Relaxed surfaces of V2Mg3O8 (P4332)

Miller indices refer to the conventional cell with roughly a = 8.3 Å. A slab's termination, or an adsorbate's site, needn't be the most stable one. Unless it was free, the lattice is the bulk crystal's, which may come from another functional.

A (100) slab (24 Mg, 64 O and 16 V atoms), relaxed in r2SCAN:
104
Lattice="8.3051 0 0 0 8.3051 0 0 0 30.9946" pbc="T T F"
O 3.506 1.402 8.035
O 7.08 1.118 8.09
O 5.534 2.872 8.167
O 2.826 5.154 8.207
Mg 7.355 7.41 8.217
O 5.375 7.611 8.195
O 7.336 4.79 8.279
O 1.041 7.279 8.265
O 0.843 2.693 8.353
Mg 3.648 3.387 8.372
Mg 1.646 0.872 8.46
V 5.201 1.025 8.527
V 7.397 3.092 8.546
V 1.953 6.118 9.23
O 5.104 0.905 10.216
O 7.4 3.121 10.24
O 3.03 7.03 10.206
Mg 5.058 7.139 10.179
O 7.245 7.205 10.249
O 3.169 3.324 10.337
O 0.991 5.136 10.347
O 0.979 0.93 10.392
Mg 1.146 2.978 10.438
Mg 7.199 5.124 10.369
O 5.168 5.153 10.472
V 8.254 8.234 11.293
V 4.098 4.236 11.435
Mg 5.206 1.156 12.203
O 0.978 7.263 12.246
O 7.268 0.88 12.303
O 5.129 7.309 12.298
O 1.287 3.127 12.449
O 5.019 3.173 12.383
O 3.069 5.274 12.446
O 7.227 5.377 12.409
Mg 2.999 7.391 12.35
Mg 0.941 5.187 12.512
O 3.134 1.098 12.571
V 6.157 6.312 13.349
V 2.197 2.162 13.515
Mg 7.406 1.046 14.326
O 5.213 5.249 14.287
O 5.285 1.111 14.372
O 7.096 7.275 14.393
O 1.12 1.232 14.451
O 3.22 3.192 14.543
Mg 5.337 3.23 14.465
O 1.062 5.003 14.53
O 3.326 7.332 14.451
Mg 3.138 5.318 14.587
O 7.353 3.119 14.651
V 4.262 0.086 15.403
V 0.11 4.067 15.591
O 3.201 1.034 16.343
Mg 7.29 7.14 16.408
Mg 1.184 0.922 16.53
O 7.372 0.961 16.451
O 5.273 2.92 16.543
O 7.478 5.126 16.543
O 5.214 7.455 16.465
O 1.132 3.041 16.623
O 2.943 5.183 16.602
Mg 3.253 3.107 16.669
O 1.061 7.209 16.707
V 6.35 1.991 17.479
V 2.005 6.146 17.646
O 7.287 3.055 18.423
O 5.439 1.025 18.546
O 7.221 7.184 18.548
Mg 5.094 7.271 18.483
O 0.866 0.98 18.612
Mg 7.151 5.066 18.644
O 3.075 7.081 18.585
O 3.115 3.272 18.691
O 0.977 5.148 18.697
O 5.13 5.195 18.749
Mg 1.053 2.996 18.792
V 8.251 8.221 19.56
V 4.102 4.223 19.701
O 1.016 7.304 20.523
Mg 5.298 1.174 20.557
O 5.132 3.223 20.602
Mg 3.047 7.334 20.626
O 5.144 7.322 20.648
O 7.322 0.829 20.658
O 3.092 5.252 20.746
O 3.247 1.032 20.754
O 0.951 3.247 20.779
Mg 0.905 5.319 20.816
O 7.183 5.428 20.789
V 6.105 6.339 21.764
V 3.244 1.061 22.448
V 1.049 3.128 22.467
Mg 5.798 3.28 22.534
Mg 7.8 0.766 22.623
O 4.995 1.46 22.641
O 5.193 5.179 22.73
O 3.184 7.668 22.716
O 1.381 1.281 22.827
O 1.222 4.847 22.8
Mg 3.202 5.048 22.777
O 6.978 7.303 22.788
O 2.928 3.034 22.905
O 7.659 2.75 22.959

A (210) slab (36 Mg, 96 O and 24 V atoms), relaxed in r2SCAN with the first 74 atoms held:
156
Lattice="8.3051 0 0 0 18.5707 0 0 0 28.0977" pbc="T T F"
O 0.969 13.629 11.647
Mg 1.166 18.049 11.613
O 7.345 18.141 11.623
O 3.184 18.27 11.644
O 7.45 8.792 11.664
O 1.222 4.115 11.757
O 5.007 4.211 11.789
O 2.931 8.76 11.76
Mg 2.987 13.521 11.842
O 5.113 13.568 11.762
V 8.217 14.896 12.074
V 4.065 5.532 12.31
Mg 7.139 6.907 12.542
O 0.96 6.859 12.621
O 7.084 11.668 12.623
O 0.855 16.217 12.595
O 5.374 16.312 12.627
O 7.337 2.158 12.74
O 5.121 6.799 12.736
O 3.298 11.636 12.719
O 3.192 2.286 12.761
Mg 5.318 2.378 12.77
V 6.317 17.681 13.003
V 1.988 8.239 13.081
O 5.26 0.381 13.421
Mg 7.267 9.807 13.414
O 7.269 14.373 13.389
O 1.116 0.36 13.55
Mg 3.242 0.35 13.642
Mg 0.911 4.993 13.642
O 1.04 9.554 13.604
Mg 5.191 14.563 13.642
O 3.036 5.072 13.689
O 7.197 5.187 13.749
O 5.189 9.894 13.717
O 3.113 14.259 13.729
V 0.088 1.739 14.01
V 4.24 11.26 14.088
O 3.045 7.812 14.348
O 1.036 3.106 14.38
O 7.189 7.927 14.408
O 7.265 17.311 14.369
O 5.193 3.445 14.493
Mg 5.063 8.007 14.456
O 5.269 12.64 14.548
Mg 7.394 12.649 14.456
Mg 1.038 17.007 14.456
Mg 3.114 3.193 14.684
O 1.108 12.619 14.676
O 3.116 17.198 14.708
V 6.141 4.76 15.017
V 2.164 13.889 15.095
Mg 1.166 10.621 15.328
O 7.345 10.713 15.337
O 7.45 1.363 15.379
O 0.969 6.2 15.361
O 3.184 10.841 15.358
O 2.931 1.331 15.474
O 5.113 6.14 15.477
O 1.222 15.258 15.471
O 5.007 15.354 15.503
Mg 2.987 6.092 15.556
V 8.217 7.468 15.788
V 4.065 16.674 16.024
O 7.084 4.24 16.337
O 0.855 8.788 16.309
O 5.374 8.884 16.341
O 0.96 18.002 16.335
Mg 7.139 18.049 16.256
O 3.298 4.208 16.433
O 7.337 13.301 16.454
O 3.192 13.429 16.475
Mg 5.318 13.521 16.484
O 5.121 17.942 16.451
O 3.026 13.047 7.372
O 7.184 6.671 7.999
O 2.626 16.061 7.987
O 4.751 11.185 8.193
V 4.015 12.678 8.557
O 5.192 14.024 8.885
O 0.713 14.235 8.881
O 5.384 4.966 8.951
O 7.553 9.462 8.986
Mg 7.1 14.003 9.009
O 3.438 0.448 9.066
Mg 5.657 9.736 9.101
V 6.227 6.42 9.241
V 1.817 15.614 9.268
O 5.046 7.865 9.403
O 0.837 17.02 9.821
Mg 4.8 3.465 9.93
O 1.286 7.766 9.856
Mg 0.98 12.473 9.934
O 5.316 17.283 9.887
O 2.927 3.073 10.029
O 2.972 12.398 10.05
Mg 7.241 17.027 10.007
Mg 3.267 7.657 10.091
O 7.232 12.366 10.05
V 4.298 0.092 10.334
V 0.198 9.092 10.278
O 1.169 10.507 10.507
O 2.964 15.183 10.539
Mg 4.913 15.329 10.472
O 5.428 1.623 10.629
O 7.294 6.144 10.663
O 7.109 15.215 10.702
Mg 0.962 5.96 10.757
O 5.178 10.779 10.847
O 0.974 1.452 10.906
Mg 7.357 1.445 10.964
O 3.083 5.955 10.982
Mg 3.112 10.665 11.054
V 6.104 12.133 11.319
V 2.088 2.696 11.388
V 6.241 10.303 16.71
V 1.952 0.866 16.779
Mg 7.265 2.334 17.044
O 7.235 7.045 17.116
Mg 3.205 11.554 17.133
O 5.127 11.548 17.191
O 1.025 2.22 17.25
Mg 5.115 7.039 17.341
O 3.142 6.856 17.434
O 2.957 16.355 17.396
O 1.275 11.376 17.469
O 5.321 2.493 17.591
Mg 0.76 16.242 17.625
O 7.116 16.388 17.559
V 4.35 3.908 17.82
V 0.146 12.908 17.763
O 3.079 0.634 18.047
O 7.124 0.602 18.048
Mg 7.42 5.342 18.007
O 7.08 9.926 18.069
Mg 3.088 14.543 18.091
Mg 5.133 0.527 18.163
O 5.439 5.233 18.242
Mg 0.648 9.534 18.168
O 1.164 14.287 18.211
O 4.99 14.55 18.277
O 0.893 5.134 18.695
V 5.97 15.956 18.83
V 2.075 6.58 18.856
Mg 1.505 3.263 18.997
O 7.591 12.552 19.032
O 3.4 3.537 19.112
O 1.231 8.033 19.147
Mg 2.948 17.567 19.088
O 4.865 17.335 19.216
O 1.039 17.547 19.212
V 8.167 0.321 19.541
O 0.599 1.815 19.905
O 3.031 6.328 20.099
O 6.779 15.51 20.111
O 7.179 18.523 20.726

A (110) slab (24 Mg, 64 O and 16 V atoms), relaxed in r2SCAN:
104
Lattice="8.3051 0 0 0 11.7451 0 0 0 26.1248" pbc="T T F"
O 7.522 11.268 7.144
Mg 0.753 2.828 7.265
O 2.505 3.252 7.524
O 7.712 4.278 7.508
O 7.477 7.37 7.489
Mg 5.683 0.04 7.589
O 3.844 0.176 7.733
O 6.087 2.062 7.694
O 5.441 9.791 8.091
O 0.935 1.207 8.298
V 8.056 5.926 8.283
O 1.376 5.968 8.397
V 6.395 3.448 8.522
V 6.336 8.432 8.532
V 0.156 11.441 8.503
Mg 2.947 1.614 8.563
O 5.09 4.528 8.644
O 1.295 10.129 8.605
Mg 3.029 4.571 8.723
O 5.14 7.361 8.836
Mg 3.371 10.399 8.769
O 7.34 5.762 9.813
O 7.348 8.762 9.892
O 7.385 11.618 9.886
O 7.125 3.031 10.008
O 3.457 2.927 10.103
Mg 1.152 8.772 10.084
O 2.877 0.044 10.231
Mg 5.173 5.974 10.17
O 3.189 8.94 10.223
O 3.173 5.729 10.343
Mg 7.292 1.412 11.27
Mg 7.16 10.143 11.405
V 4.318 3.026 11.538
Mg 7.419 4.507 11.507
O 1.27 7.321 11.519
O 0.99 1.337 11.6
O 5.267 1.61 11.633
O 5.34 4.511 11.579
O 5.014 7.39 11.641
O 0.96 10.183 11.555
V 1.969 11.671 11.61
O 1.109 4.534 11.654
V 2.171 5.877 11.694
V 4.087 8.819 11.674
O 5.151 10.153 11.655
O 3.217 3.043 12.847
Mg 5.082 0.073 12.941
Mg 1.181 2.846 12.888
O 7.341 2.935 12.894
O 3.055 11.664 12.935
O 7.215 11.714 12.908
O 3.188 5.871 13.137
Mg 5.333 5.96 13.143
Mg 0.929 8.733 13.09
O 3.063 8.838 13.123
O 7.208 8.888 13.096
O 7.37 5.763 13.185
V 6.324 2.93 14.337
O 0.862 1.416 14.39
O 5.262 4.272 14.377
O 1.114 7.196 14.398
O 5.142 7.47 14.431
V 6.121 8.88 14.421
O 0.999 10.398 14.376
V 8.24 11.733 14.357
O 5.423 1.486 14.512
O 1.187 4.295 14.452
Mg 3.266 4.299 14.524
V 0.165 5.78 14.493
O 5.113 10.368 14.476
Mg 3.008 10.408 14.626
Mg 3.14 7.394 14.761
O 7.325 3.077 15.688
O 7.029 8.763 15.8
O 7.342 11.611 15.808
Mg 5.304 0.035 15.947
Mg 1.02 2.832 15.861
O 7.61 5.88 15.928
O 2.973 5.776 16.023
O 3.196 0.044 16.139
O 3.233 8.934 16.145
O 3.188 3.044 16.218
O 0.988 1.445 17.195
Mg 7.181 4.235 17.308
Mg 7.524 10.153 17.263
O 0.937 4.279 17.387
O 5.448 10.423 17.426
V 2.183 0.375 17.499
V 2.243 5.358 17.509
Mg 7.099 7.193 17.468
V 4.309 9.111 17.528
O 5.529 2.838 17.634
V 3.903 2.88 17.748
O 5.088 7.599 17.733
O 1.289 10.761 17.94
O 1.935 6.744 18.337
O 7.997 8.63 18.298
Mg 1.531 8.767 18.442
O 3.325 1.436 18.542
O 3.56 4.529 18.523
O 6.658 5.555 18.507
Mg 4.905 5.978 18.766
O 3.369 9.284 18.888
